Relaxed surfaces of Y5Hf3N8 (R-3m)

Miller indices refer to the conventional cell with roughly a = 6.7 Å, c = 16.6 Å. A slab's termination, or an adsorbate's site, needn't be the most stable one. Unless it was free, the lattice is the bulk crystal's, which may come from another functional.

A (01-12) slab (6 Hf, 16 N and 10 Y atoms), relaxed in RPBE with the first 16 atoms held:
32
Lattice="6.743 0 0 0 6.7782 0 0 0 22.6281" pbc="T T F"
Y 0 0.003 6.486
N 1.767 1.615 6.488
N 4.976 1.615 6.488
Y 3.372 3.395 6.487
Y 0 3.406 6.583
N 1.751 5.153 6.594
N 4.992 5.153 6.594
Hf 3.372 0.004 6.697
N 3.372 6.692 8.802
Y 1.686 1.712 8.875
Y 5.057 1.712 8.875
N 0 3.51 8.948
N 3.372 3.527 8.875
Hf 1.686 5.101 8.875
Hf 5.057 5.101 8.875
N 0 6.675 8.875
Y 0 0.015 11.246
Y 3.372 3.442 11.246
Hf 0 3.475 11.243
Y 3.372 6.773 11.24
N 1.624 5.059 11.262
N 5.119 5.059 11.262
N 1.634 1.785 11.398
N 5.109 1.785 11.398
Hf 1.682 1.745 13.486
Hf 5.061 1.745 13.486
N 0 3.318 13.6
Y 1.682 5.126 13.645
Y 5.061 5.126 13.645
N 0 0.192 13.682
N 3.372 0.189 13.672
N 3.372 3.303 13.681

A (01-12) slab (6 Hf, 16 N and 10 Y atoms), relaxed in RPBE with the first 16 atoms held:
32
Lattice="6.743 0 0 0 6.7782 0 0 0 22.6281" pbc="T T F"
N 0 0.194 6.452
N 3.372 0.192 6.456
N 0 3.32 6.54
N 3.372 3.302 6.454
Y 1.682 5.127 6.514
Y 5.061 5.127 6.514
Hf 1.682 1.746 6.651
Hf 5.061 1.746 6.651
N 1.626 1.791 8.778
N 5.117 1.791 8.778
Y 0 0.035 8.863
Y 3.372 0.035 8.863
Hf 0 3.424 8.863
Y 3.372 3.424 8.863
N 1.626 5.058 8.948
N 5.117 5.058 8.948
Y 1.672 1.728 11.224
Y 5.071 1.728 11.224
N 0 3.511 11.243
Hf 1.664 5.084 11.234
Hf 5.079 5.084 11.234
N 3.372 3.522 11.3
N 0 6.671 11.303
N 3.372 6.7 11.34
Hf 3.372 0.004 13.424
N 1.751 5.153 13.537
N 4.992 5.153 13.537
Y 0 0.003 13.648
N 1.764 1.617 13.634
N 4.979 1.617 13.634
Y 0 3.401 13.576
Y 3.372 3.395 13.644

A (01-12) slab with H added as an adsorbate (1 H, 6 Hf, 16 N and 10 Y atoms), relaxed in RPBE with the first 16 atoms held:
33
Lattice="6.743 0 0 0 6.7782 0 0 0 22.6281" pbc="T T F"
N 0 0.194 6.452
N 3.372 0.192 6.456
N 0 3.32 6.54
N 3.372 3.302 6.454
Y 1.682 5.127 6.514
Y 5.061 5.127 6.514
Hf 1.682 1.746 6.651
Hf 5.061 1.746 6.651
N 1.626 1.791 8.778
N 5.117 1.791 8.778
Y 0 0.035 8.863
Y 3.372 0.035 8.863
Hf 0 3.424 8.863
Y 3.372 3.424 8.863
N 1.626 5.058 8.948
N 5.117 5.058 8.948
Y 1.649 1.729 11.263
Y 5.094 1.729 11.263
N 0 3.522 11.28
N 3.372 3.503 11.29
Hf 1.646 5.091 11.266
Hf 5.098 5.091 11.266
N 0 6.668 11.303
N 3.372 6.724 11.317
N 1.821 5.176 13.427
N 4.922 5.176 13.427
Hf 3.372 6.775 13.4
N 1.745 1.62 13.652
N 4.998 1.62 13.652
Y 3.372 3.396 13.654
Y 0 3.431 13.776
Y 0 6.699 13.86
H 0 4.937 15.428

A (01-12) slab with H added as an adsorbate (1 H, 6 Hf, 16 N and 10 Y atoms), relaxed in RPBE with the first 16 atoms held:
33
Lattice="6.743 0 0 0 6.7782 0 0 0 22.6281" pbc="T T F"
Y 0 0.003 6.486
N 1.767 1.615 6.488
N 4.976 1.615 6.488
Y 3.372 3.395 6.487
Y 0 3.406 6.583
N 1.751 5.153 6.594
N 4.992 5.153 6.594
Hf 3.372 0.004 6.697
N 3.372 6.692 8.802
Y 1.686 1.712 8.875
Y 5.057 1.712 8.875
N 0 3.51 8.948
N 3.372 3.527 8.875
Hf 1.686 5.101 8.875
Hf 5.057 5.101 8.875
N 0 6.675 8.875
Y 0 0.001 11.262
Hf 0 3.488 11.266
Y 3.372 3.464 11.281
N 1.619 5.054 11.269
N 5.124 5.054 11.269
Y 3.372 6.753 11.265
N 1.649 1.779 11.377
N 5.094 1.779 11.377
Hf 1.671 1.745 13.465
Hf 5.072 1.745 13.465
N 0 3.269 13.477
N 0 0.275 13.59
N 3.372 0.175 13.686
N 3.371 3.317 13.699
Y 1.619 5.129 13.865
Y 5.124 5.129 13.865
H 0 5.09 15.435

A (01-12) slab with H added as an adsorbate (1 H, 6 Hf, 16 N and 10 Y atoms), relaxed in RPBE with the first 16 atoms held:
33
Lattice="6.743 0 0 0 6.7782 0 0 0 22.6281" pbc="T T F"
N 0 0.194 6.452
N 3.372 0.192 6.456
N 0 3.32 6.54
N 3.372 3.302 6.454
Y 1.682 5.127 6.514
Y 5.061 5.127 6.514
Hf 1.682 1.746 6.651
Hf 5.061 1.746 6.651
N 1.626 1.791 8.778
N 5.117 1.791 8.778
Y 0 0.035 8.863
Y 3.372 0.035 8.863
Hf 0 3.424 8.863
Y 3.372 3.424 8.863
N 1.626 5.058 8.948
N 5.117 5.058 8.948
Y 1.694 1.711 11.243
Y 5.049 1.711 11.243
N 0 3.501 11.228
N 3.372 3.531 11.316
Hf 1.696 5.115 11.28
Hf 5.047 5.115 11.28
N 0 6.69 11.312
N 3.372 6.689 11.338
N 1.677 5.104 13.466
N 5.066 5.104 13.466
Hf 3.372 0.111 13.64
N 1.779 1.629 13.631
N 4.964 1.629 13.631
Y 0 3.4 13.559
Y 3.372 3.471 13.712
Y 0 6.761 13.693
H 3.372 6.378 15.521

A (01-12) slab with OH added as an adsorbate (1 H, 6 Hf, 16 N, 1 O and 10 Y atoms), relaxed in RPBE with the first 16 atoms held:
34
Lattice="6.743 0 0 0 6.7782 0 0 0 22.6281" pbc="T T F"
N 0 0.194 6.452
N 3.372 0.192 6.456
N 0 3.32 6.54
N 3.372 3.302 6.454
Y 1.682 5.127 6.514
Y 5.061 5.127 6.514
Hf 1.682 1.746 6.651
Hf 5.061 1.746 6.651
N 1.626 1.791 8.778
N 5.117 1.791 8.778
Y 0 0.035 8.863
Y 3.372 0.035 8.863
Hf 0 3.424 8.863
Y 3.372 3.424 8.863
N 1.626 5.058 8.948
N 5.117 5.058 8.948
Y 1.648 1.729 11.262
Y 5.098 1.73 11.264
N -0.001 3.523 11.281
N 3.373 3.503 11.288
Hf 1.641 5.092 11.261
Hf 5.1 5.092 11.265
N -0.001 6.67 11.302
N 3.373 6.724 11.316
N 1.823 5.179 13.418
N 4.91 5.18 13.431
Hf 3.371 6.773 13.396
Y 3.369 3.398 13.64
N 1.743 1.619 13.653
N 5.006 1.624 13.664
Y 0.007 3.434 13.808
Y 0.009 6.698 13.876
O 0.09 4.941 15.587
H 6.081 4.937 16.199

A (01-12) slab with OH added as an adsorbate (1 H, 6 Hf, 16 N, 1 O and 10 Y atoms), relaxed in RPBE with the first 16 atoms held:
34
Lattice="6.743 0 0 0 6.7782 0 0 0 22.6281" pbc="T T F"
Y 0 0.003 6.486
N 1.767 1.615 6.488
N 4.976 1.615 6.488
Y 3.372 3.395 6.487
Y 0 3.406 6.583
N 1.751 5.153 6.594
N 4.992 5.153 6.594
Hf 3.372 0.004 6.697
N 3.372 6.692 8.802
Y 1.686 1.712 8.875
Y 5.057 1.712 8.875
N 0 3.51 8.948
N 3.372 3.527 8.875
Hf 1.686 5.101 8.875
Hf 5.057 5.101 8.875
N 0 6.675 8.875
Hf 0 3.49 11.258
Y 3.372 3.465 11.278
N 1.62 5.055 11.263
N 5.123 5.055 11.263
Y 0 6.776 11.263
Y 3.372 6.75 11.265
N 1.648 1.779 11.374
N 5.095 1.779 11.374
Hf 1.668 1.747 13.459
Hf 5.075 1.747 13.459
N 0 3.274 13.47
N 0 0.297 13.591
N 3.372 0.17 13.692
N 3.372 3.322 13.7
Y 1.62 5.118 13.884
Y 5.123 5.118 13.884
O 0 5.057 15.604
H 0 5.876 16.126

A (01-12) slab with OH added as an adsorbate (1 H, 6 Hf, 16 N, 1 O and 10 Y atoms), relaxed in RPBE with the first 16 atoms held:
34
Lattice="6.743 0 0 0 6.7782 0 0 0 22.6281" pbc="T T F"
N 0 0.194 6.452
N 3.372 0.192 6.456
N 0 3.32 6.54
N 3.372 3.302 6.454
Y 1.682 5.127 6.514
Y 5.061 5.127 6.514
Hf 1.682 1.746 6.651
Hf 5.061 1.746 6.651
N 1.626 1.791 8.778
N 5.117 1.791 8.778
Y 0 0.035 8.863
Y 3.372 0.035 8.863
Hf 0 3.424 8.863
Y 3.372 3.424 8.863
N 1.626 5.058 8.948
N 5.117 5.058 8.948
N 0 3.519 11.236
Y 1.659 1.739 11.251
Y 5.085 1.739 11.251
N 3.372 3.511 11.308
Hf 1.648 5.071 11.269
Hf 5.095 5.071 11.269
N 0 6.669 11.314
N 3.372 6.707 11.326
Hf 3.372 0.006 13.407
N 1.775 5.163 13.475
N 4.969 5.163 13.475
N 1.777 1.59 13.606
N 4.967 1.59 13.606
Y 3.371 3.395 13.682
Y 0 6.754 13.698
Y 0 3.381 13.912
O 6.742 3.658 15.979
H 0 3.744 16.937

A (01-12) slab with HfN4Y3 beyond the crystal's formula (7 Hf, 20 N and 13 Y atoms), relaxed in r2SCAN:
40
Lattice="6.6771 0 0 0 6.7158 0 0 0 24.9438" pbc="T T F"
Y 0 0.005 7.723
Y 3.339 3.368 7.728
N 1.749 1.604 7.774
N 4.928 1.604 7.774
Y 0 3.37 7.801
N 1.737 5.113 7.866
N 4.94 5.113 7.866
Hf 3.339 0.008 7.963
N 3.339 6.639 10.022
N 0 3.487 10.11
N 3.339 3.495 10.061
Hf 1.646 5.04 10.129
Hf 5.031 5.04 10.129
N 0 6.611 10.059
Y 1.654 1.717 10.154
Y 5.023 1.717 10.154
N 1.615 5.02 12.362
N 5.062 5.02 12.362
Y 0 0.039 12.472
Y 3.339 0.039 12.472
Hf 0 3.396 12.472
Y 3.339 3.396 12.472
N 1.615 1.773 12.581
N 5.062 1.773 12.581
Hf 1.646 1.753 14.814
Hf 5.031 1.753 14.814
N 0 3.306 14.833
Y 1.654 5.075 14.79
Y 5.023 5.075 14.79
N 0 0.181 14.884
N 3.339 0.154 14.922
N 3.339 3.298 14.883
Hf 3.339 0.069 16.981
N 1.737 1.68 17.077
N 4.94 1.68 17.077
Y 0 3.423 17.143
Y 0 0.072 17.22
Y 3.339 3.425 17.215
N 1.749 5.189 17.17
N 4.928 5.189 17.17

A (01-12) slab with Hf2N6Y6 beyond the crystal's formula (14 Hf, 38 N and 26 Y atoms), relaxed in r2SCAN:
78
Lattice="6.7158 0 0 0 13.3543 0 0 0 24.9438" pbc="T T F"
Y 3.372 3.335 7.708
Y 0.017 6.717 7.701
Y 3.375 10.036 7.734
Y 0.003 13.332 7.73
Y 3.358 0 7.803
N 1.573 1.781 7.765
N 5.089 1.758 7.845
Y 3.46 6.762 7.77
N 1.623 8.434 7.775
N 5.139 8.398 7.845
N 1.609 11.613 7.772
Hf 6.612 3.235 7.949
N 5.137 4.933 7.862
N 5.116 11.62 7.874
Hf 0.022 10.024 7.964
N 6.62 3.327 10.033
N 6.647 10.02 10.023
Y 1.707 1.675 10.143
Hf 5.023 1.657 10.147
N 3.485 3.334 10.065
Hf 5.047 5.031 10.107
N 3.501 6.687 10.123
N 6.622 6.678 10.058
Y 1.728 8.318 10.142
Hf 5.056 8.315 10.139
N 3.502 10.024 10.062
Hf 5.043 11.709 10.128
N 3.479 13.35 10.121
N 6.606 13.348 10.063
Y 1.722 5.025 10.202
Y 1.718 11.7 10.157
N 5.011 1.608 12.378
N 5.012 5.067 12.366
N 5.021 8.292 12.382
N 5.023 11.74 12.366
Y 0.039 0 12.472
Hf 3.396 0 12.472
Y 0.025 3.337 12.467
Y 3.393 3.338 12.473
Y 0.039 6.677 12.472
Hf 3.396 6.677 12.472
Y 0.052 10.017 12.477
Y 3.4 10.016 12.471
N 1.77 1.615 12.577
N 1.772 5.062 12.561
N 1.781 8.288 12.577
N 1.782 11.746 12.566
Y 5.071 8.33 14.742
N 3.314 0.004 14.822
Hf 1.75 1.645 14.816
Y 5.075 1.654 14.787
Hf 1.737 5.039 14.804
Y 5.065 5.036 14.802
N 3.292 6.667 14.821
Hf 1.746 8.323 14.837
Hf 1.77 11.697 14.796
Y 5.086 11.679 14.801
N 0.187 0.006 14.881
N 0.146 3.334 14.921
N 3.291 3.331 14.882
N 0.171 6.676 14.886
N 0.173 10.027 14.911
N 3.308 10.021 14.879
Hf 0.055 3.33 16.98
Hf 0.181 10.12 16.995
Y 3.435 0 17.14
N 1.677 1.734 17.07
N 1.654 4.956 17.098
N 1.656 8.421 17.082
N 1.704 11.596 17.099
Y 0.074 0.022 17.214
N 5.184 1.742 17.172
Y 3.418 3.318 17.21
N 5.17 4.92 17.169
Y 0.061 6.638 17.243
Y 3.333 6.592 17.174
Y 3.421 10.019 17.236
N 5.22 11.574 17.179

A (01-12) slab with Hf2N4Y2 beyond the crystal's formula (8 Hf, 20 N and 12 Y atoms), relaxed in r2SCAN:
40
Lattice="6.6771 0 0 0 6.7158 0 0 0 24.9185" pbc="T T F"
N 0 0.203 7.707
N 3.339 3.274 7.706
Y 1.671 5.105 7.741
Y 5.006 5.105 7.741
N 3.339 0.181 7.828
N 0 3.284 7.757
Hf 1.672 1.741 7.907
Hf 5.005 1.741 7.907
N 1.722 1.7 9.971
N 4.955 1.7 9.971
Hf 3.339 0.028 10.13
Y 0 0.057 10.127
Y 3.339 3.457 10.128
N 1.734 5.178 10.098
N 4.943 5.178 10.098
Y 0 3.476 10.154
N 3.339 6.714 12.358
Y 1.669 1.775 12.459
Y 5.008 1.775 12.459
N 3.339 3.573 12.46
Hf 1.669 5.133 12.459
Hf 5.008 5.133 12.459
N 0 6.694 12.459
N 0 3.553 12.56
Y 0 0.093 14.791
Y 3.339 0.075 14.764
Hf 0 3.522 14.789
Y 3.339 3.493 14.791
N 1.604 5.088 14.82
N 5.073 5.088 14.82
N 1.616 1.851 14.948
N 5.061 1.851 14.948
Hf 1.667 1.81 17.011
Hf 5.011 1.81 17.011
N 0 3.369 17.091
N 0 0.277 17.212
N 3.339 0.266 17.161
N 3.339 3.348 17.212
Y 1.667 5.162 17.178
Y 5.01 5.162 17.178

A (01-12) slab with Hf2N4Y6 beyond the crystal's formula (14 Hf, 36 N and 26 Y atoms), relaxed in r2SCAN:
76
Lattice="6.7158 0 0 0 13.3543 0 0 0 24.9438" pbc="T T F"
Y 3.372 3.339 7.711
Y 0.005 6.743 7.712
Y 3.38 10.016 7.741
Y 0.005 13.289 7.712
Y 3.447 6.758 7.778
N 1.62 8.433 7.779
N 1.62 11.598 7.779
Y 3.447 13.273 7.778
N 5.109 1.755 7.858
Hf 6.514 3.339 7.943
N 5.109 4.922 7.858
N 5.14 8.4 7.86
N 5.14 11.631 7.86
Hf 0.035 10.016 7.971
N 6.591 3.339 10.043
N 6.653 10.016 10.034
Hf 5.021 1.658 10.122
N 3.477 3.339 10.071
Hf 5.021 5.019 10.122
N 3.49 6.695 10.133
N 6.618 6.686 10.062
Hf 5.055 8.319 10.146
N 3.508 10.016 10.069
Hf 5.055 11.712 10.146
N 3.49 13.336 10.133
N 6.618 13.345 10.062
Y 1.705 1.677 10.166
Y 1.705 5 10.166
Y 1.728 8.319 10.152
Y 1.728 11.712 10.152
N 5.008 1.605 12.376
N 5.008 5.072 12.376
N 5.026 8.291 12.386
N 5.026 11.741 12.386
Y 0.039 0 12.472
Hf 3.396 0 12.472
Y 0.014 3.339 12.454
Y 3.388 3.339 12.463
Y 0.039 6.677 12.472
Hf 3.396 6.677 12.472
Y 0.063 10.016 12.49
Y 3.405 10.016 12.481
N 1.767 1.614 12.558
N 1.767 5.063 12.558
N 1.785 8.283 12.568
N 1.785 11.749 12.568
N 3.303 0.018 14.811
Hf 1.738 1.642 14.798
Y 5.065 1.642 14.792
Hf 1.738 5.035 14.798
Y 5.065 5.035 14.792
N 3.303 6.659 14.811
Hf 1.772 8.335 14.821
Y 5.087 8.354 14.778
Hf 1.772 11.696 14.821
Y 5.087 11.677 14.778
N 0.175 0.009 14.882
N 0.14 3.339 14.91
N 3.285 3.339 14.875
N 0.175 6.668 14.882
N 0.202 10.016 14.901
N 3.316 10.016 14.873
Hf 0.042 3.339 16.972
Hf 0.279 10.016 17.001
N 1.653 1.723 17.084
N 1.653 4.954 17.084
N 1.684 8.433 17.086
N 1.684 11.599 17.086
Y 0.072 0.066 17.232
Y 3.346 0.081 17.166
N 5.173 1.756 17.164
Y 3.413 3.339 17.202
N 5.173 4.921 17.164
Y 0.072 6.612 17.232
Y 3.346 6.596 17.166
Y 3.421 10.016 17.232

A (01-12) slab with Hf2N2Y6 beyond the crystal's formula (14 Hf, 34 N and 26 Y atoms), relaxed in r2SCAN:
74
Lattice="6.7158 0 0 0 13.3543 0 0 0 24.9438" pbc="T T F"
Y 3.39 3.325 7.724
Y 0.008 6.702 7.715
Y 3.394 10.023 7.732
Y 0 13.316 7.723
Y 3.536 6.677 7.752
N 1.585 11.56 7.771
Y 3.43 13.279 7.78
N 5.11 1.753 7.869
N 5.142 4.929 7.855
N 5.167 8.405 7.874
N 5.115 11.611 7.851
Hf 6.534 3.324 7.959
Hf 6.643 10.12 7.969
N 6.602 3.329 10.046
N 6.633 10.03 10.044
N 6.61 0 10.07
Hf 5.024 1.647 10.131
N 3.485 3.331 10.073
Y 1.724 5.022 10.134
Hf 5.037 5.036 10.131
N 3.512 6.684 10.15
N 6.622 6.684 10.069
Hf 5.06 8.311 10.124
N 3.495 10.018 10.07
Y 1.721 11.7 10.143
N 3.483 13.345 10.141
Y 1.712 1.67 10.172
Y 1.738 8.311 10.172
Hf 5.035 11.712 10.159
N 5.013 1.61 12.381
N 5.013 5.069 12.398
N 5.021 8.288 12.391
N 5.02 11.741 12.396
Y 0.039 0 12.472
Hf 3.396 0 12.472
N 1.773 1.613 12.547
Y 0.029 3.341 12.461
Y 3.391 3.343 12.465
Y 0.039 6.677 12.472
Hf 3.396 6.677 12.472
N 1.78 8.285 12.545
Y 0.048 10.013 12.483
Y 3.402 10.011 12.479
N 1.772 5.066 12.553
N 1.78 11.744 12.562
N 3.309 0.009 14.803
Hf 1.757 1.642 14.785
Y 5.072 1.655 14.8
Hf 1.733 5.043 14.82
Y 5.055 5.043 14.772
N 3.281 6.67 14.794
Hf 1.756 8.319 14.813
Y 5.069 8.333 14.81
Hf 1.769 11.708 14.813
Y 5.081 11.684 14.771
N 0.183 0 14.874
N 0.16 3.325 14.9
N 3.298 3.336 14.874
N 0.171 6.67 14.875
N 0.191 10.026 14.898
N 3.308 10.024 14.871
Hf 0.15 3.234 16.975
Hf 0.259 10.03 16.985
N 1.678 1.743 17.093
N 1.626 4.949 17.07
N 1.651 8.425 17.089
N 1.683 11.601 17.075
Y 0.078 0.039 17.221
Y 3.363 0.075 17.163
N 5.208 1.795 17.173
Y 3.398 3.332 17.212
Y 0.069 6.652 17.229
Y 3.257 6.677 17.192
Y 3.403 10.03 17.219
